Relaxed structures: Al0.25Ga0.75As0.625P0.375/Al0.375Ga0.625P on Al0.375Ga0.625P(001)

Each layer is strained to the substrate's lattice, and an alloy is one quasirandom cell.

Bulk Al0.25Ga0.75As0.625P0.375, strained in its (001) plane (4 Al, 10 As, 12 Ga and 6 P atoms), relaxed in r2SCAN+rVV10:
32
Lattice="7.7018 0 0 0 7.7018 0 0 0 11.3793" pbc="T T T"
Ga 0.002 3.895 0.743
Ga 3.848 3.893 0.74
Al 3.902 7.653 0.697
Ga 7.659 7.658 0.696
P 1.924 3.866 2.11
P 5.777 3.864 2.102
As 1.929 7.69 2.112
P 5.778 7.69 2.108
Al 5.776 1.931 3.458
Ga 1.921 1.978 3.515
Ga 1.921 5.726 3.533
Al 5.776 5.772 3.475
As 3.869 1.94 4.955
As 7.68 1.943 4.96
As 3.869 5.766 4.954
As 7.68 5.761 4.959
Ga 3.896 3.86 6.437
Ga 7.656 3.859 6.441
Ga 0.002 7.696 6.397
Al 3.848 7.697 6.392
As 1.924 3.869 7.848
P 5.777 3.869 7.844
As 5.773 7.684 7.85
As 1.929 7.682 7.854
Ga 5.778 1.978 9.218
Ga 1.924 1.928 9.267
Ga 5.78 5.724 9.296
Ga 1.922 5.771 9.344
As 3.866 1.935 10.69
As 7.688 1.942 10.691
P 3.865 5.759 10.686
P 7.688 5.76 10.692

A superlattice of the two layers (16 Al, 15 As, 32 Ga and 33 P atoms), relaxed in r2SCAN:
96
Lattice="7.7018 0 0 0 7.7018 0 0 0 33.4168" pbc="T T T"
Al 3.891 0.002 0.698
Ga 0.003 3.852 0.73
Ga 3.85 3.854 0.734
Ga 7.672 7.7 0.699
As 1.931 0.003 2.123
P 5.779 0.003 2.097
P 1.924 3.849 2.103
P 5.779 3.849 2.094
Al 5.777 1.93 3.464
Ga 1.921 1.982 3.528
Ga 1.921 5.722 3.515
Al 5.777 5.774 3.45
As 3.872 5.766 4.935
As 7.678 5.759 4.941
As 3.872 1.941 4.959
As 7.679 1.944 4.964
Ga 3.898 3.867 6.431
Ga 7.655 3.864 6.436
Ga 0.003 7.69 6.389
Al 3.849 7.692 6.384
As 1.925 3.871 7.841
P 5.777 3.872 7.839
As 1.929 7.678 7.847
As 5.773 7.682 7.842
Ga 5.777 1.979 9.209
Ga 1.924 1.928 9.26
Ga 5.779 5.724 9.291
Ga 1.922 5.77 9.342
As 3.867 1.935 10.683
As 7.686 1.943 10.684
P 3.866 5.758 10.681
P 7.686 5.757 10.687
Ga 0.001 3.894 12.121
Ga 3.847 3.892 12.114
Al 3.905 7.652 12.067
Ga 7.654 7.657 12.065
P 1.925 3.869 13.487
P 5.773 3.865 13.482
As 1.929 7.688 13.469
P 5.777 7.686 13.484
Al 5.779 1.929 14.831
Ga 1.922 1.969 14.875
Ga 1.921 5.737 14.904
Al 5.779 5.771 14.859
As 3.864 1.933 16.316
As 7.687 1.927 16.32
As 3.863 5.77 16.334
As 7.687 5.775 16.338
Al 0.003 0.002 17.786
Ga 3.846 0.002 17.78
Ga 3.856 3.85 17.793
Ga 7.694 3.849 17.792
P 1.927 0.003 19.149
P 5.774 0.003 19.145
P 1.925 3.847 19.146
P 5.775 3.847 19.159
Al 1.928 1.927 20.516
Al 5.773 1.923 20.52
Ga 1.928 5.773 20.508
Ga 5.773 5.777 20.512
P 0 1.924 21.879
P 3.85 1.927 21.882
P 0 5.778 21.876
P 3.849 5.779 21.878
Al 3.85 0.001 23.245
Al 0 3.852 23.238
Ga 3.851 3.856 23.243
Al 0 7.701 23.243
P 1.925 3.853 24.602
P 5.776 3.853 24.603
P 1.925 7.7 24.604
P 5.776 7.7 24.604
Ga 1.928 1.927 25.965
Ga 5.774 1.928 25.967
Ga 1.928 5.775 25.966
Ga 5.774 5.774 25.968
P 0.001 1.924 27.325
P 3.85 1.925 27.328
P 0.001 5.777 27.324
P 3.85 5.777 27.327
Ga 0.003 3.854 28.679
Ga 3.848 3.854 28.683
Al 0 7.699 28.687
Ga 3.852 7.699 28.689
P 1.924 3.849 30.048
P 5.778 3.847 30.034
P 1.925 0 30.052
P 5.778 7.701 30.053
Al 1.927 1.926 31.417
Al 5.776 1.934 31.408
Ga 1.927 5.773 31.409
Ga 5.776 5.762 31.399
P 3.856 1.936 32.771
P 7.698 1.933 32.769
P 3.856 5.769 32.771
P 7.698 5.768 32.769
